Relaxed structures: Pnma PtGe(001) on P63/mmc Mg(0001)

6 cells of PtGe(001) on 15 of Mg(0001), with [120] along [1-210]; the film is strained by +1.4% and −1.4% in the plane and +0.0% along its normal. The learned potential PET-MAD placed the film on the substrate, for up to three pairs of terminations. DFT then relaxed up to 6 Å on each side of the interface, with the rest of the substrate held and the rest of the film rigid, and the same atoms of each slab alone.

The interface (48 Ge, 75 Mg and 48 Pt atoms), relaxed in r2SCAN+rVV10:
171
Lattice="-4.7126 -8.1625 0 10.9962 -8.1625 0 0 0 38.4" pbc="T T F"
Mg 3.142 -12.697 7.59
Mg 6.284 -12.697 7.59
Mg -1.571 -9.976 7.59
Mg 1.571 -9.976 7.59
Mg 4.713 -9.976 7.59
Mg 7.855 -9.976 7.59
Mg -3.142 -7.255 7.59
Mg 0 -7.255 7.59
Mg 3.142 -7.255 7.59
Mg 6.284 -7.255 7.59
Mg 9.425 -7.255 7.59
Mg -1.571 -4.534 7.59
Mg 1.571 -4.534 7.59
Mg 4.713 -4.534 7.59
Mg 0 -1.814 7.59
Mg 6.285 -14.512 10.206
Mg 1.572 -11.791 10.206
Mg 4.714 -11.791 10.206
Mg 7.856 -11.791 10.206
Mg -3.14 -9.07 10.206
Mg 0.001 -9.07 10.206
Mg 3.143 -9.07 10.206
Mg 6.285 -9.07 10.206
Mg 9.427 -9.07 10.206
Mg -1.57 -6.35 10.206
Mg 1.572 -6.35 10.206
Mg 4.714 -6.35 10.206
Mg 7.856 -6.35 10.206
Mg 0.001 -3.629 10.206
Mg 3.143 -3.629 10.206
Mg 3.142 -12.697 12.803
Mg 6.284 -12.697 12.803
Mg -1.571 -9.976 12.803
Mg 1.571 -9.976 12.803
Mg 4.713 -9.976 12.803
Mg 7.854 -9.976 12.803
Mg -3.142 -7.256 12.803
Mg 0 -7.256 12.803
Mg 3.142 -7.256 12.803
Mg 6.284 -7.256 12.803
Mg 9.425 -7.256 12.803
Mg -1.571 -4.535 12.803
Mg 1.571 -4.535 12.803
Mg 4.713 -4.535 12.803
Mg 0 -1.814 12.803
Mg 1.629 -11.755 15.192
Mg 4.758 -11.735 15.316
Mg -3.125 -9.033 15.344
Mg 1.602 -6.357 15.345
Mg 4.77 -6.371 15.291
Mg 2.959 -3.577 15.341
Mg 6.235 -14.444 15.376
Mg 7.916 -11.774 15.409
Mg 0.006 -9.168 15.428
Mg 9.526 -9.046 15.354
Mg 7.889 -6.431 15.432
Mg -0.05 -3.768 15.388
Mg 3.131 -9.097 15.527
Mg -1.62 -6.381 15.457
Mg 6.294 -9.07 15.576
Mg 4.722 -4.313 17.371
Mg 3.024 -12.636 17.61
Mg 6.269 -12.484 17.834
Mg 0.101 -7.317 17.829
Mg 3.241 -7.104 17.777
Mg 0.206 -2.151 17.755
Mg 8.253 -9.748 17.931
Mg -3.628 -7.343 17.889
Mg -1.452 -9.842 18.187
Mg 6.199 -7.085 18.294
Mg -1.547 -4.779 18.305
Mg 1.637 -10.04 18.436
Mg 4.726 -9.676 18.431
Mg 1.876 -4.316 18.564
Mg 4.565 -14.877 18.799
Ge 10.345 -8.947 19.806
Ge -1.915 -7.578 19.822
Ge 4.839 -5.031 19.836
Ge 3.523 -11.662 19.95
Ge 6.895 -10.675 19.888
Ge 1.602 -6.588 19.899
Pt 1.545 -2.05 20.245
Pt 0.283 -8.757 20.343
Pt 3.973 -7.485 20.346
Pt 7.306 -5.866 20.404
Pt -1.645 -3.143 20.363
Pt 5.783 -12.906 20.471
Pt 1.378 -11.394 21.229
Pt 8.225 -8.707 21.157
Pt -4.001 -7.339 21.191
Pt -0.592 -5.938 21.166
Pt 2.726 -4.698 21.232
Pt 4.9 -10.059 21.284
Ge 8.034 -13.148 21.638
Ge -1.01 -10.511 21.631
Ge 2.49 -9.105 21.68
Ge 6.006 -7.684 21.73
Ge 0.397 -3.667 21.748
Ge 4.587 -14.596 21.839
Ge 2.101 -13.11 22.847
Ge 8.912 -10.426 22.811
Ge -3.377 -9.101 22.751
Ge -0.005 -7.721 22.798
Ge 3.45 -6.414 22.804
Ge 5.5 -11.825 22.87
Pt 3.143 -10.721 23.537
Pt 6.585 -9.378 23.525
Pt 10.009 -8.075 23.536
Pt -2.31 -6.623 23.489
Pt 1.049 -5.322 23.527
Pt 4.43 -3.934 23.511
Pt -1.33 -9.388 24.139
Pt 2.091 -8.036 24.141
Pt 4.196 -13.515 24.202
Pt 7.613 -12.116 24.151
Pt 5.521 -6.67 24.162
Pt 0.018 -2.602 24.159
Ge 6.589 -14.506 24.829
Ge 1.032 -10.422 24.823
Ge 4.47 -9.053 24.828
Ge 7.881 -7.715 24.848
Ge -1.032 -4.978 24.843
Ge 2.36 -3.629 24.838
Ge 3.55 -11.805 25.879
Ge 6.954 -10.445 25.879
Ge 10.358 -9.085 25.879
Ge -1.948 -7.724 25.879
Ge 1.456 -6.364 25.879
Ge 4.859 -5.003 25.879
Pt 5.893 -12.824 26.543
Pt 0.394 -8.742 26.543
Pt 3.798 -7.382 26.543
Pt 7.202 -6.022 26.543
Pt -1.7 -3.301 26.543
Pt 1.704 -1.94 26.543
Pt 1.453 -11.469 27.204
Pt 4.856 -10.108 27.204
Pt 8.26 -8.748 27.204
Pt -4.045 -7.387 27.204
Pt -0.642 -6.027 27.204
Pt 2.762 -4.666 27.204
Ge 4.604 -14.56 27.855
Ge 8.008 -13.2 27.855
Ge -0.894 -10.479 27.855
Ge 2.51 -9.119 27.855
Ge 5.913 -7.758 27.855
Ge 0.415 -3.677 27.855
Ge 2.091 -13.126 28.987
Ge 5.495 -11.766 28.987
Ge 8.899 -10.405 28.987
Ge -3.407 -9.045 28.987
Ge -0.003 -7.684 28.987
Ge 3.401 -6.324 28.987
Pt 3.161 -10.806 29.57
Pt 6.564 -9.445 29.57
Pt 9.968 -8.085 29.57
Pt -2.337 -6.725 29.57
Pt 1.066 -5.364 29.57
Pt 4.47 -4.004 29.57
Pt 4.244 -13.583 30.131
Pt 7.648 -12.222 30.131
Pt -1.254 -9.501 30.131
Pt 2.15 -8.141 30.131
Pt 5.553 -6.781 30.131
Pt 0.056 -2.699 30.131
Ge 6.539 -14.484 30.851
Ge 1.041 -10.403 30.851
Ge 4.445 -9.042 30.851
Ge 7.849 -7.682 30.851
Ge -1.053 -4.961 30.851
Ge 2.35 -3.601 30.851

The strained slab of Pnma PtGe(001) alone (48 Ge and 48 Pt atoms), relaxed in r2SCAN+rVV10:
96
Lattice="-4.7126 -8.1625 0 10.9962 -8.1625 0 0 0 25.6" pbc="T T F"
Ge 6.965 -10.482 7.119
Ge -1.936 -7.761 7.116
Ge 4.87 -5.037 7.12
Ge 3.774 -12.416 7.228
Ge 1.679 -6.973 7.228
Ge -0.416 -1.533 7.227
Pt 6.197 -12.694 8.178
Pt 9.001 -11.582 8.185
Pt 0.1 -8.86 8.185
Pt 4.103 -7.25 8.178
Pt 6.906 -6.139 8.185
Pt 2.008 -1.808 8.178
Pt 1.826 -11.443 8.529
Pt 4.583 -10.333 8.482
Pt 8.633 -8.722 8.529
Pt -4.32 -7.611 8.48
Pt -0.268 -6 8.528
Pt 2.489 -4.889 8.482
Ge -0.641 -11.123 8.771
Ge 6.167 -8.405 8.767
Ge -2.734 -5.686 8.764
Ge 4.588 -14.494 9.137
Ge 2.494 -9.052 9.136
Ge 0.399 -3.61 9.136
Ge 2.082 -13.133 10.359
Ge 5.55 -11.719 10.353
Ge 8.889 -10.413 10.359
Ge -3.352 -8.996 10.353
Ge -0.013 -7.691 10.359
Ge 3.455 -6.277 10.353
Pt 3.186 -10.779 11.034
Pt 6.575 -9.354 11.039
Pt 9.993 -8.058 11.034
Pt -2.326 -6.632 11.039
Pt 1.091 -5.337 11.035
Pt 4.481 -3.912 11.04
Pt 4.23 -13.478 11.632
Pt 2.135 -8.037 11.632
Pt 0.042 -2.594 11.631
Pt 7.606 -12.084 11.721
Pt -1.296 -9.363 11.721
Pt 5.511 -6.642 11.721
Ge 6.56 -14.464 12.307
Ge 1.068 -10.372 12.312
Ge 4.465 -9.022 12.307
Ge 7.875 -7.651 12.312
Ge -1.027 -4.93 12.312
Ge 2.371 -3.58 12.307
Ge 3.567 -11.786 13.394
Ge 6.97 -10.426 13.394
Ge 10.374 -9.066 13.394
Ge -1.931 -7.705 13.394
Ge 1.472 -6.345 13.394
Ge 4.876 -4.984 13.394
Pt 5.909 -12.805 14.058
Pt 0.411 -8.723 14.058
Pt 3.815 -7.363 14.058
Pt 7.218 -6.003 14.058
Pt -1.684 -3.282 14.058
Pt 1.72 -1.921 14.058
Pt 1.469 -11.45 14.719
Pt 4.873 -10.089 14.719
Pt 8.276 -8.729 14.719
Pt -4.029 -7.368 14.719
Pt -0.625 -6.008 14.719
Pt 2.778 -4.647 14.719
Ge 4.621 -14.541 15.37
Ge 8.024 -13.181 15.37
Ge -0.877 -10.46 15.37
Ge 2.526 -9.1 15.37
Ge 5.93 -7.739 15.37
Ge 0.432 -3.658 15.37
Ge 2.108 -13.107 16.502
Ge 5.512 -11.747 16.502
Ge 8.915 -10.386 16.502
Ge -3.39 -9.026 16.502
Ge 0.013 -7.666 16.502
Ge 3.417 -6.305 16.502
Pt 3.177 -10.787 17.085
Pt 6.581 -9.427 17.085
Pt 9.985 -8.066 17.085
Pt -2.321 -6.706 17.085
Pt 1.083 -5.345 17.085
Pt 4.487 -3.985 17.085
Pt 4.261 -13.564 17.646
Pt 7.665 -12.203 17.646
Pt -1.237 -9.482 17.646
Pt 2.167 -8.122 17.646
Pt 5.57 -6.762 17.646
Pt 0.072 -2.68 17.646
Ge 6.556 -14.465 18.366
Ge 1.058 -10.384 18.366
Ge 4.461 -9.023 18.366
Ge 7.865 -7.663 18.366
Ge -1.037 -4.942 18.366
Ge 2.367 -3.582 18.366
